Relaxed structures: P63mc MoN(11-20) on P63/mmc Ti(0001)

1 cell of MoN(11-20) on 8 of Ti(0001), with [0001] along [11-20]; the film is strained by +4.0% and +2.2% in the plane and −2.4% along its normal. The learned potential PET-MAD placed the film on the substrate, for up to three pairs of terminations. DFT then relaxed up to 6 Å on each side of the interface, with the rest of the substrate held and the rest of the film rigid, and the same atoms of each slab alone.

The interface (40 Mo, 40 N and 40 Ti atoms), relaxed in r2SCAN+rVV10:
120
Lattice="5.86 0 0 0 10.1498 0 0 0 38.4" pbc="T T F"
Ti 1.456 0.847 7.479
Ti 4.386 0.847 7.479
Ti 2.921 3.385 7.479
Ti 5.851 3.385 7.479
Ti 1.456 5.922 7.479
Ti 4.386 5.922 7.479
Ti 2.921 8.46 7.479
Ti 5.851 8.46 7.479
Ti 0 1.69 9.65
Ti 2.93 1.69 9.65
Ti 1.465 4.228 9.65
Ti 4.395 4.228 9.65
Ti 0 6.765 9.65
Ti 2.93 6.765 9.65
Ti 1.465 9.303 9.65
Ti 4.395 9.303 9.65
Ti 1.465 0.846 12.009
Ti 4.395 0.846 12.009
Ti 0 3.383 12.009
Ti 2.93 3.383 12.009
Ti 1.465 5.921 12.009
Ti 4.395 5.921 12.009
Ti 0 8.458 12.009
Ti 2.93 8.458 12.009
Ti 1.476 4.296 14.204
Ti 4.381 4.285 14.205
Ti 1.48 9.367 14.208
Ti 4.383 9.363 14.2
Ti 0.005 1.64 14.319
Ti 0.004 6.712 14.322
Ti 2.932 1.68 14.448
Ti 2.942 6.757 14.449
Ti 5.854 3.418 16.371
Ti 2.906 3.634 16.425
Ti 5.843 8.489 16.368
Ti 2.923 8.711 16.428
Ti 1.465 0.993 17.015
Ti 4.396 0.957 16.993
Ti 4.413 6.017 16.993
Ti 1.484 6.09 17.012
N 2.934 0.036 18.202
N 5.857 1.933 18.205
N 2.936 5.109 18.203
N 0.002 7.007 18.21
Mo 4.383 3.47 18.618
Mo 1.441 3.576 18.613
Mo 4.382 8.533 18.615
Mo 1.443 8.64 18.619
Mo 1.44 0.938 19.794
Mo 4.369 1.045 19.789
Mo 1.438 6.014 19.79
Mo 4.367 6.115 19.783
N 2.841 2.625 19.86
N 5.777 4.429 19.857
N 2.853 7.701 19.865
N 5.767 9.508 19.85
N 2.949 0.133 21.189
N 0.018 1.847 21.187
N 2.949 5.202 21.194
N 0.018 6.926 21.191
Mo 4.389 3.435 21.285
Mo 1.46 3.602 21.309
Mo 4.388 8.523 21.31
Mo 1.463 8.692 21.285
Mo 1.412 0.881 22.618
Mo 4.342 1.1 22.621
N 2.84 2.656 22.647
N 5.746 4.404 22.643
Mo 1.426 5.949 22.62
Mo 4.356 6.186 22.626
N 2.817 7.729 22.644
N 5.771 9.476 22.646
N 2.998 0.11 24.007
N 0.069 1.871 24.006
Mo 1.438 3.667 23.969
N 2.999 5.185 24.018
N 0.068 6.945 24.018
Mo 4.367 8.465 23.974
Mo 4.367 3.39 24.052
Mo 1.438 8.742 24.052
Mo 1.48 0.851 25.411
Mo 4.409 1.132 25.411
N 2.808 2.645 25.41
N 5.769 4.393 25.412
Mo 1.441 5.928 25.408
Mo 4.37 6.204 25.414
N 2.843 7.737 25.411
N 5.735 9.486 25.411
N 2.998 0.117 26.823
N 0.067 1.862 26.822
Mo 4.356 3.401 26.804
N 2.988 5.192 26.827
N 0.058 6.936 26.827
Mo 1.427 8.732 26.803
Mo 1.427 3.651 26.878
Mo 4.357 8.481 26.88
Mo 1.467 0.849 28.183
Mo 4.396 1.132 28.185
N 2.825 2.649 28.199
N 5.732 4.396 28.213
Mo 1.448 5.933 28.191
Mo 4.378 6.196 28.192
N 2.803 7.73 28.211
N 5.757 9.478 28.202
N 2.988 0.091 29.628
N 0.058 1.889 29.63
Mo 1.449 3.573 29.627
N 2.976 5.168 29.647
N 0.045 6.961 29.647
Mo 4.379 8.56 29.631
Mo 4.396 3.499 29.776
Mo 1.463 8.634 29.769
Mo 1.375 0.849 30.767
Mo 4.303 1.13 30.768
Mo 1.346 5.911 30.779
Mo 4.274 6.221 30.78
N 2.861 2.515 30.942
N 5.77 4.523 30.939
N 2.838 7.604 30.937
N 5.792 9.614 30.943

The strained slab of P63mc MoN(11-20) alone (40 Mo and 40 N atoms), relaxed in r2SCAN+rVV10:
80
Lattice="5.86 0 0 0 10.1498 0 0 0 25.6" pbc="T T F"
N 2.981 0.009 6.609
N 0.05 2.035 6.609
N 2.989 5.083 6.601
N 0.06 7.111 6.601
Mo 4.461 3.35 6.749
Mo 1.538 3.79 6.736
Mo 4.468 8.403 6.738
Mo 1.532 8.843 6.749
Mo 1.432 1.004 7.813
Mo 4.362 1.039 7.812
N 2.772 2.663 7.847
Mo 1.446 6.072 7.829
Mo 4.377 6.12 7.836
N 5.702 9.53 7.847
N 5.726 4.455 7.866
N 2.796 7.738 7.866
N 2.978 0.168 9.294
N 0.046 1.875 9.294
Mo 4.381 3.42 9.289
Mo 1.441 3.69 9.311
N 2.985 5.233 9.303
N 0.058 6.96 9.303
Mo 4.371 8.504 9.312
Mo 1.451 8.771 9.29
Mo 1.421 0.89 10.681
Mo 4.351 1.152 10.681
N 2.821 2.707 10.691
N 5.72 4.406 10.682
Mo 1.44 5.96 10.681
Mo 4.37 6.233 10.675
N 2.79 7.787 10.682
N 5.752 9.484 10.692
N 2.986 0.14 12.089
N 0.057 1.9 12.088
Mo 4.355 3.42 12.135
Mo 1.425 3.697 12.051
N 2.987 5.215 12.101
N 0.056 6.975 12.101
Mo 4.355 8.495 12.057
Mo 1.426 8.772 12.134
Mo 1.468 0.881 13.493
Mo 4.397 1.162 13.494
N 2.796 2.675 13.492
N 5.757 4.423 13.494
Mo 1.429 5.958 13.491
Mo 4.358 6.233 13.497
N 2.831 7.766 13.493
N 5.723 9.515 13.494
N 2.986 0.146 14.905
N 0.054 1.892 14.904
Mo 4.343 3.43 14.887
N 2.976 5.221 14.91
N 0.046 6.966 14.909
Mo 1.415 8.761 14.885
Mo 1.415 3.681 14.96
Mo 4.345 8.51 14.963
Mo 1.454 0.879 16.265
Mo 4.384 1.161 16.267
N 2.813 2.678 16.281
N 5.719 4.426 16.296
Mo 1.436 5.963 16.273
Mo 4.365 6.226 16.275
N 2.791 7.76 16.293
N 5.745 9.508 16.284
N 2.976 0.12 17.71
N 0.046 1.918 17.713
Mo 1.437 3.603 17.71
N 2.964 5.198 17.729
N 0.033 6.99 17.729
Mo 4.367 8.59 17.713
Mo 4.384 3.529 17.858
Mo 1.451 8.664 17.851
Mo 1.363 0.878 18.849
Mo 4.291 1.16 18.85
Mo 1.334 5.941 18.861
Mo 4.262 6.251 18.862
N 2.849 2.545 19.025
N 5.758 4.553 19.021
N 2.826 7.634 19.02
N 5.779 9.643 19.025

The interface (40 Mo, 40 N and 40 Ti atoms), relaxed in r2SCAN+rVV10:
120
Lattice="5.86 0 0 0 10.1498 0 0 0 38.4" pbc="T T F"
Ti 1.456 0.847 7.483
Ti 4.386 0.847 7.483
Ti 2.921 3.385 7.483
Ti 5.851 3.385 7.483
Ti 1.456 5.922 7.483
Ti 4.386 5.922 7.483
Ti 2.921 8.46 7.483
Ti 5.851 8.46 7.483
Ti 0 1.69 9.654
Ti 2.93 1.69 9.654
Ti 1.465 4.228 9.654
Ti 4.395 4.228 9.654
Ti 0 6.765 9.654
Ti 2.93 6.765 9.654
Ti 1.465 9.303 9.654
Ti 4.395 9.303 9.654
Ti 1.465 0.846 12.014
Ti 4.395 0.846 12.014
Ti 0 3.383 12.014
Ti 2.93 3.383 12.014
Ti 1.465 5.921 12.014
Ti 4.395 5.921 12.014
Ti 0 8.458 12.014
Ti 2.93 8.458 12.014
Ti 1.458 4.293 14.21
Ti 4.413 4.283 14.207
Ti 1.459 9.367 14.213
Ti 4.416 9.359 14.207
Ti 2.932 1.636 14.325
Ti 2.931 6.711 14.326
Ti 0.001 1.678 14.452
Ti 5.858 6.753 14.452
Ti 2.953 3.41 16.374
Ti 0.031 3.626 16.43
Ti 2.959 8.485 16.375
Ti 0.034 8.701 16.432
Ti 4.402 0.939 16.996
Ti 1.475 0.995 17.016
Ti 4.404 6.017 16.995
Ti 1.474 6.072 17.017
N 0.014 0.027 18.208
N 2.949 1.924 18.211
N 0.013 5.101 18.207
N 2.951 6.998 18.213
Mo 4.429 3.45 18.618
Mo 1.509 3.566 18.62
Mo 4.43 8.529 18.622
Mo 1.51 8.636 18.621
Mo 1.511 0.93 19.811
Mo 4.445 1.035 19.776
Mo 1.512 6 19.784
Mo 4.44 6.107 19.805
N 0.101 2.616 19.867
N 3.038 4.421 19.858
N 0.107 7.69 19.866
N 3.042 9.497 19.857
N 5.855 0.121 21.195
N 2.938 1.841 21.192
N 0.006 5.194 21.194
N 2.925 6.915 21.194
Mo 4.427 3.434 21.301
Mo 1.494 3.597 21.302
Mo 4.421 8.504 21.304
Mo 1.487 8.679 21.305
Mo 1.533 0.866 22.607
Mo 4.462 1.098 22.636
N 3.056 4.394 22.648
Mo 1.533 5.941 22.633
Mo 4.463 6.171 22.609
N 0.122 7.721 22.648
N 3.051 9.466 22.647
N 0.126 2.643 22.65
N 5.831 0.115 24.016
N 2.863 1.864 24.016
Mo 4.468 3.379 24.016
Mo 1.537 3.66 24.017
N 5.796 5.174 24.015
N 2.897 6.922 24.017
Mo 4.429 8.456 24.014
Mo 1.498 8.732 24.019
Mo 4.425 1.12 25.372
N 0.127 2.638 25.421
N 3.055 4.398 25.421
Mo 1.495 5.918 25.377
N 0.126 7.713 25.41
N 3.057 9.474 25.409
Mo 1.495 0.844 25.455
Mo 4.426 6.196 25.455
N 5.804 0.105 26.827
N 2.899 1.854 26.828
Mo 4.461 3.393 26.85
N 5.83 5.181 26.828
N 2.873 6.931 26.827
Mo 4.457 8.469 26.844
Mo 1.526 8.719 26.844
Mo 1.53 3.643 26.855
Mo 1.495 0.842 28.18
Mo 4.426 1.122 28.198
N 0.134 2.639 28.21
N 3.063 4.392 28.211
Mo 1.496 5.916 28.201
Mo 4.424 6.195 28.176
N 0.139 7.714 28.207
N 3.066 9.467 28.208
N 5.841 0.081 29.639
N 2.901 1.877 29.641
N 5.836 5.157 29.641
N 2.908 6.953 29.64
Mo 4.445 3.477 29.688
Mo 1.516 3.561 29.682
Mo 1.512 8.637 29.69
Mo 4.441 8.552 29.691
Mo 1.605 0.825 30.781
Mo 4.539 1.134 30.772
Mo 1.608 5.901 30.774
Mo 4.54 6.214 30.78
N 0.109 2.512 30.936
N 3.042 4.526 30.936
N 0.105 7.593 30.936
N 3.038 9.596 30.937

The strained slab of P63mc MoN(11-20) alone (40 Mo and 40 N atoms), relaxed in r2SCAN+rVV10:
80
Lattice="5.86 0 0 0 10.1498 0 0 0 25.6" pbc="T T F"
N 2.926 2.022 6.613
N 5.856 5.07 6.612
N 2.884 7.1 6.608
N 5.815 10.141 6.608
Mo 4.37 3.334 6.739
Mo 1.439 3.759 6.739
Mo 4.34 8.397 6.758
Mo 1.41 8.844 6.758
Mo 4.454 1.037 7.768
Mo 1.524 6.055 7.771
Mo 1.518 0.997 7.891
N 0.181 2.647 7.864
N 3.11 4.445 7.865
Mo 4.447 6.096 7.891
N 0.175 7.723 7.856
N 3.106 9.52 7.855
N 5.81 0.149 9.299
N 2.938 1.865 9.305
Mo 4.446 3.403 9.299
Mo 1.516 3.689 9.3
N 0.006 5.227 9.306
N 2.88 6.944 9.3
Mo 4.439 8.504 9.307
Mo 1.508 8.738 9.307
Mo 1.531 0.873 10.634
Mo 4.46 6.219 10.634
Mo 4.462 1.147 10.731
N 0.16 2.699 10.693
N 3.091 4.393 10.693
Mo 1.531 5.944 10.731
N 0.151 7.774 10.689
N 3.079 9.468 10.69
N 5.853 0.142 12.103
N 2.884 1.891 12.104
Mo 4.489 3.407 12.103
Mo 1.558 3.688 12.104
N 5.817 5.201 12.102
N 2.918 6.949 12.104
Mo 4.45 8.483 12.101
Mo 1.519 8.759 12.107
Mo 1.516 0.871 13.543
Mo 4.447 1.147 13.459
N 0.148 2.666 13.509
N 3.077 4.426 13.509
Mo 1.516 5.946 13.464
Mo 4.447 6.223 13.542
N 0.148 7.74 13.497
N 3.078 9.501 13.496
N 5.826 0.132 14.914
N 2.92 1.881 14.916
Mo 4.482 3.421 14.937
Mo 1.551 3.671 14.942
N 5.852 5.208 14.916
N 2.894 6.958 14.915
Mo 4.479 8.496 14.931
Mo 1.548 8.746 14.932
Mo 1.516 0.869 16.267
Mo 4.448 1.149 16.285
N 0.155 2.667 16.297
N 3.085 4.419 16.298
Mo 1.518 5.944 16.288
Mo 4.445 6.223 16.264
N 0.16 7.742 16.294
N 3.088 9.494 16.295
N 0.002 0.108 17.726
N 2.923 1.905 17.728
N 5.857 5.184 17.728
N 2.929 6.981 17.727
Mo 4.467 3.505 17.776
Mo 1.538 3.588 17.769
Mo 4.463 8.58 17.778
Mo 1.534 8.664 17.777
Mo 1.627 0.852 18.869
Mo 4.56 1.162 18.859
Mo 1.63 5.929 18.862
Mo 4.561 6.241 18.868
N 0.13 2.539 19.023
N 3.063 4.553 19.024
N 0.127 7.62 19.023
N 3.059 9.624 19.025

The interface (40 Mo, 40 N and 40 Ti atoms), relaxed in r2SCAN+rVV10:
120
Lattice="5.86 0 0 0 10.1498 0 0 0 38.4" pbc="T T F"
Ti 1.456 0.847 7.039
Ti 4.386 0.847 7.039
Ti 2.921 3.385 7.039
Ti 5.851 3.385 7.039
Ti 1.456 5.922 7.039
Ti 4.386 5.922 7.039
Ti 2.921 8.46 7.039
Ti 5.851 8.46 7.039
Ti 0 1.69 9.21
Ti 2.93 1.69 9.21
Ti 1.465 4.228 9.21
Ti 4.395 4.228 9.21
Ti 0 6.765 9.21
Ti 2.93 6.765 9.21
Ti 1.465 9.303 9.21
Ti 4.395 9.303 9.21
Ti 1.465 0.846 11.57
Ti 4.395 0.846 11.57
Ti 0 3.383 11.57
Ti 2.93 3.383 11.57
Ti 1.465 5.921 11.57
Ti 4.395 5.921 11.57
Ti 0 8.458 11.57
Ti 2.93 8.458 11.57
Ti 1.455 9.417 13.666
Ti 4.392 9.389 13.66
Ti 5.849 1.709 13.815
Ti 0.025 6.619 13.763
Ti 2.924 1.696 13.874
Ti 2.935 6.697 13.886
Ti 4.296 4.038 14.386
Ti 1.381 4.088 14.44
Ti 5.854 8.503 15.686
Ti 2.911 8.823 15.73
Ti 1.551 1.192 16.142
Ti 4.458 6.101 16.206
Ti 4.505 1.037 16.308
Ti 1.582 6.224 16.401
Ti 2.858 3.603 17.331
N 2.879 0.173 17.425
Ti 5.79 3.668 17.383
N 5.794 7.125 17.478
Mo 4.242 8.555 17.853
Mo 1.314 8.87 17.855
Mo 1.206 1.134 18.798
Mo 4.157 6.182 18.873
Mo 4.186 1.258 19.025
N 2.635 2.738 19.03
N 5.617 4.58 19.058
Mo 1.247 6.083 19.064
N 2.701 7.795 19.074
N 5.607 9.671 19.051
N 5.743 1.993 20.316
Mo 4.179 3.512 20.281
N 2.81 5.313 20.336
N 2.793 0.242 20.357
Mo 1.248 3.776 20.393
N 5.711 7.075 20.375
Mo 4.229 8.681 20.489
Mo 1.302 8.783 20.466
Mo 4.181 1.226 21.748
Mo 1.25 1.003 21.78
N 2.692 2.786 21.75
N 5.567 4.527 21.762
Mo 1.264 6.092 21.77
Mo 4.19 6.324 21.786
N 2.662 7.858 21.812
N 5.615 9.612 21.806
N 2.833 0.24 23.146
N 5.764 2.001 23.145
Mo 1.278 3.771 23.099
Mo 4.202 3.521 23.191
N 2.834 5.315 23.157
N 5.762 7.075 23.157
Mo 4.215 8.6 23.177
Mo 1.273 8.873 23.191
Mo 1.315 0.981 24.549
N 2.643 2.776 24.549
Mo 1.276 6.058 24.547
N 2.678 7.867 24.55
Mo 4.244 1.262 24.55
N 5.604 4.524 24.551
Mo 4.205 6.334 24.553
N 5.57 9.616 24.55
Mo 4.202 3.521 25.911
N 2.833 5.315 25.943
N 5.764 7.076 25.943
Mo 1.272 8.872 25.906
N 2.834 0.24 25.955
N 5.762 2 25.955
Mo 1.273 3.798 25.988
Mo 4.202 8.595 25.989
Mo 1.296 1.025 27.334
N 2.7 2.796 27.339
N 5.592 4.528 27.329
Mo 4.216 6.291 27.323
Mo 4.253 1.276 27.369
Mo 1.313 6.05 27.355
N 2.656 7.857 27.356
N 5.611 9.606 27.359
N 2.816 0.215 28.691
N 5.75 7.089 28.689
Mo 4.179 8.656 28.71
Mo 1.253 8.808 28.735
Mo 1.246 3.791 28.767
N 5.736 2.005 28.852
Mo 4.172 3.503 28.898
N 2.794 5.297 28.853
Mo 1.408 0.998 30.013
Mo 4.084 1.098 30.02
N 2.683 2.669 30.03
N 5.573 4.635 30.013
Mo 1.132 6.194 30.018
Mo 4.32 6.316 29.994
N 2.69 7.734 30.244
N 5.631 9.711 30.244
Mo 4.304 8.572 31.287
Mo 1.377 8.879 31.284
N 2.811 0.103 31.398
N 5.73 7.19 31.389

The strained slab of P63mc MoN(11-20) alone (40 Mo and 40 N atoms), relaxed in r2SCAN+rVV10:
80
Lattice="5.86 0 0 0 10.1498 0 0 0 26.88" pbc="T T F"
N 5.677 7.255 6.685
N 2.763 10.106 6.676
N 5.633 0.171 6.865
N 2.69 7.037 6.882
Mo 1.265 8.69 6.878
Mo 4.197 8.67 6.878
Mo 1.317 0.96 7.921
Mo 4.127 1.058 7.917
N 2.72 2.605 7.932
Mo 1.174 6.159 7.933
N 5.586 4.629 7.97
Mo 4.226 6.258 7.95
Mo 4.132 3.442 9.111
N 5.737 1.968 9.159
N 2.787 5.251 9.168
N 2.776 0.199 9.295
Mo 1.196 3.76 9.265
N 5.704 7.041 9.306
Mo 1.244 8.695 9.312
Mo 4.169 8.694 9.328
Mo 1.227 1.008 10.636
Mo 4.204 1.225 10.602
N 2.713 2.779 10.626
N 5.573 4.487 10.648
Mo 1.269 6.039 10.61
Mo 4.163 6.245 10.646
N 2.655 7.799 10.62
N 5.612 9.595 10.61
N 2.825 0.209 12.033
N 5.756 1.97 12.033
Mo 1.276 3.728 11.977
N 2.825 5.285 12.045
N 5.754 7.045 12.045
Mo 4.2 8.549 12.05
Mo 4.194 3.49 12.079
Mo 1.265 8.842 12.078
Mo 1.307 0.951 13.437
Mo 4.235 1.232 13.438
N 2.635 2.745 13.437
N 5.595 4.493 13.438
Mo 1.268 6.028 13.435
Mo 4.196 6.303 13.441
N 2.67 7.836 13.437
N 5.562 9.585 13.438
N 2.825 0.21 14.843
N 5.754 1.97 14.843
Mo 4.194 3.49 14.799
N 2.825 5.284 14.831
N 5.756 7.045 14.831
Mo 1.264 8.841 14.793
Mo 1.265 3.767 14.876
Mo 4.194 8.565 14.877
Mo 1.288 0.994 16.222
N 2.692 2.765 16.227
N 5.584 4.497 16.217
Mo 1.304 6.02 16.243
Mo 4.208 6.261 16.211
N 2.648 7.827 16.244
N 5.603 9.575 16.247
Mo 4.245 1.245 16.257
N 2.808 0.184 17.579
N 5.742 7.059 17.576
Mo 4.171 8.625 17.598
Mo 1.245 8.778 17.623
N 5.728 1.974 17.74
Mo 1.237 3.76 17.655
N 2.786 5.266 17.741
Mo 4.163 3.473 17.786
Mo 1.4 0.968 18.901
Mo 4.075 1.067 18.908
N 2.675 2.639 18.918
N 5.564 4.604 18.901
Mo 1.123 6.163 18.906
Mo 4.312 6.285 18.882
N 2.682 7.704 19.132
N 5.623 9.68 19.132
Mo 4.296 8.542 20.175
Mo 1.369 8.849 20.172
N 2.803 0.072 20.286
N 5.722 7.159 20.277
